Relaxed structures: P63/m Ti3Se4(11-20) on Fm-3m Cu(110)

1 cell of Ti3Se4(11-20) on 7 of Cu(110), with [0001] along [001]; the film is strained by +3.5% and +0.0% in the plane and −1.0% along its normal. The learned potential PET-MAD placed the film on the substrate, for up to three pairs of terminations. DFT then relaxed up to 6 Å on each side of the interface, with the rest of the substrate held and the rest of the film rigid, and the same atoms of each slab alone.

The interface (70 Cu, 24 Se and 18 Ti atoms), relaxed in r2SCAN+rVV10:
112
Lattice="0 3.5694 0 -17.6675 0 0 0 0 40.32" pbc="T T F"
Cu -16.402 1.783 6.838
Cu -13.878 1.783 6.838
Cu -11.354 1.783 6.838
Cu -8.83 1.783 6.838
Cu -6.306 1.783 6.838
Cu -3.782 1.783 6.838
Cu -1.258 1.783 6.838
Cu -17.663 3.568 7.973
Cu -15.14 3.568 7.973
Cu -12.616 3.568 7.973
Cu -10.092 3.568 7.973
Cu -7.568 3.568 7.973
Cu -5.044 3.568 7.973
Cu -2.52 3.568 7.973
Cu -16.401 1.785 9.27
Cu -13.877 1.785 9.27
Cu -11.353 1.785 9.27
Cu -8.829 1.785 9.27
Cu -6.305 1.785 9.27
Cu -3.781 1.785 9.27
Cu -1.257 1.785 9.27
Cu -15.142 0 10.505
Cu -12.618 0 10.505
Cu -10.094 0 10.505
Cu -7.57 0 10.505
Cu -5.046 0 10.505
Cu -2.523 0 10.505
Cu 0.001 0 10.505
Cu -16.406 1.785 11.744
Cu -13.882 1.785 11.744
Cu -11.358 1.785 11.744
Cu -8.834 1.785 11.744
Cu -6.31 1.785 11.744
Cu -3.786 1.785 11.744
Cu -1.262 1.785 11.744
Cu -17.656 0 12.95
Cu -15.128 0 13.035
Cu -12.628 0 13.036
Cu -10.103 0 13.007
Cu -7.569 0 13.018
Cu -2.535 0 12.968
Cu -5.054 3.569 13.027
Cu -1.266 1.784 14.179
Cu -16.368 1.784 14.251
Cu -13.879 1.784 14.335
Cu -11.37 1.784 14.264
Cu -8.83 1.784 14.253
Cu -6.31 1.784 14.289
Cu -3.813 1.784 14.261
Cu -17.656 3.568 15.354
Cu -2.558 3.568 15.413
Cu -10.092 3.569 15.499
Cu -7.563 3.569 15.53
Cu -15.12 3.568 15.607
Cu -12.623 3.569 15.594
Cu -5.069 3.568 15.581
Cu -1.303 1.783 16.617
Cu -16.354 1.783 16.796
Cu -11.348 1.784 16.77
Cu -8.806 1.784 16.779
Cu -3.858 1.783 16.823
Cu -6.31 1.783 16.869
Cu -13.863 1.784 16.956
Cu -0.031 3.568 17.675
Cu -2.61 3.568 17.807
Cu -10.033 3.568 17.917
Cu -7.558 3.568 17.985
Cu -12.597 3.568 18.124
Cu -15.148 3.568 18.226
Cu -5.048 3.568 18.176
Ti -17.118 1.782 19.413
Se -1.313 3.565 19.696
Ti -3.347 1.779 19.942
Se -10.913 3.566 20.076
Se -15.836 3.567 20.638
Ti -13.369 3.569 20.674
Se -5.126 3.563 20.651
Ti -10.997 1.782 21.888
Se -8.363 1.775 22.024
Se -1.958 1.778 22.151
Se -13.472 1.784 22.412
Ti -3.576 3.562 22.721
Ti -6.847 3.559 22.993
Se -5.129 1.775 23.747
Se -10.848 3.567 23.789
Ti -9.078 1.773 24.519
Ti -12.466 1.795 24.874
Se -2.282 0.002 25.01
Se -7.502 3.549 25.465
Ti -4.784 3.557 25.596
Se -14.09 0.01 25.704
Se -10.664 1.773 26.707
Ti -2.304 1.798 26.815
Se -17.248 1.801 26.949
Se -4.804 1.779 27.402
Ti -12.29 3.558 27.541
Ti -15.675 0.026 27.876
Se -13.86 1.79 28.634
Se -2.037 0.009 28.696
Ti -0.242 1.795 29.447
Ti -3.676 1.788 29.721
Se -10.955 3.564 29.777
Se -5.468 0.004 30.28
Se -16.294 0.012 30.359
Ti -13.471 0.002 30.494
Ti -10.936 1.78 31.437
Se -2.002 1.792 31.667
Ti -3.791 0.008 32.131
Se -13.219 1.788 32.318
Se -8.532 1.788 32.271
Ti -6.679 0.006 32.431
Se -5.158 1.787 33.567

The strained slab of P63/m Ti3Se4(11-20) alone (24 Se and 18 Ti atoms), relaxed in r2SCAN+rVV10:
42
Lattice="0 3.5694 0 -17.6675 0 0 0 0 28" pbc="T T F"
Se -1.88 3.558 6.599
Ti -0.37 1.774 7.752
Se -11.527 3.563 7.832
Se -16.22 3.559 7.878
Ti -3.293 1.773 7.971
Se -5.063 3.557 8.51
Ti -13.784 3.565 8.737
Ti -11.306 1.779 9.674
Se -8.429 1.772 9.839
Se -1.639 1.774 9.854
Se -13.816 1.781 10.412
Ti -3.409 3.558 10.465
Ti -6.815 3.555 10.763
Se -5.036 1.771 11.5
Se -10.899 3.564 11.548
Ti -9.075 1.769 12.317
Ti -12.467 1.791 12.667
Se -2.283 3.567 12.803
Se -7.503 3.545 13.258
Ti -4.785 3.553 13.389
Se -14.091 0.006 13.498
Se -10.665 1.769 14.5
Ti -2.305 1.794 14.608
Se -17.25 1.797 14.742
Se -4.806 1.775 15.196
Ti -12.291 3.554 15.334
Ti -15.677 0.022 15.669
Se -13.861 1.785 16.427
Se -2.038 0.005 16.489
Ti -0.243 1.791 17.24
Ti -3.677 1.784 17.514
Se -10.956 3.56 17.57
Se -5.469 0 18.073
Se -16.295 0.008 18.152
Ti -13.472 3.567 18.287
Ti -10.937 1.776 19.23
Se -2.003 1.788 19.46
Ti -3.792 0.004 19.924
Se -13.22 1.783 20.111
Se -8.533 1.784 20.065
Ti -6.68 0.002 20.224
Se -5.16 1.783 21.36
